Relaxed crystal structures

Rb2SrCr2O8 (R-3m), relaxed in r2SCAN:
{"group": "R-3m", "cell": {"a": 5.719, "c": 21.947}, "sites": [["Rb", "6c", 0, 0, 0.1984], ["Sr", "3a", 0, 0, 0], ["Cr", "6c", 0, 0, 0.3974], ["O", "6c", 0, 0, 0.3235], ["O", "18h", 0.1572, 0.8428, 0.5782]]}

Rb2Sr(SeO3)2 (R-3m), relaxed in r2SCAN:
{"group": "R-3m", "cell": {"a": 5.963, "c": 20.205}, "sites": [["Rb", "6c", 0, 0, 0.1977], ["Sr", "3a", 0, 0, 0], ["Se", "6c", 0, 0, 0.3808], ["O", "18h", 0.1834, 0.8166, 0.0816]]}

Rb2Sr(TeO3)2 (R-3m), relaxed in r2SCAN:
{"group": "R-3m", "cell": {"a": 6.225, "c": 20.3}, "sites": [["Rb", "6c", 0, 0, 0.1906], ["Sr", "3a", 0, 0, 0], ["Te", "6c", 0, 0, 0.3758], ["O", "18h", 0.177, 0.823, 0.0811]]}

Rb2Sr(TeO3)2 (R-3), relaxed in r2SCAN:
{"group": "R-3", "cell": {"a": 6.212, "c": 20.28}, "sites": [["Rb", "6c", 0, 0, 0.1897], ["Sr", "3a", 0, 0, 0], ["Te", "6c", 0, 0, 0.3744], ["O", "18f", 0.2233, 0.8663, 0.0798]]}

Rb2Sr(TeO3)2 (R-3), relaxed in PBEsol:
{"group": "R-3", "cell": {"a": 6.18, "c": 20.109}, "sites": [["Rb", "6c", 0, 0, 0.189], ["Sr", "3a", 0, 0, 0], ["Te", "6c", 0, 0, 0.3719], ["O", "18f", 0.2439, 0.8861, 0.078]]}

Rb2Sr(TeO3)2 (P-3), relaxed in r2SCAN:
{"group": "P-3", "cell": {"a": 6.297, "c": 6.997}, "sites": [["Rb", "2d", "1/3", "2/3", 0.5839], ["Sr", "1a", 0, 0, 0], ["Te", "2d", "1/3", "2/3", 0.0829], ["O", "6g", 0.2666, 0.8901, 0.2067]]}

Rb2Sr(TeO3)2 (P-3), relaxed in r2SCAN:
{"group": "P-3", "cell": {"a": 6.365, "c": 7.682}, "sites": [["Rb", "2d", "1/3", "2/3", 0.8394], ["Sr", "1a", 0, 0, 0], ["Te", "2d", "1/3", "2/3", 0.2946], ["O", "6g", 0.2171, 0.8447, 0.1805]]}
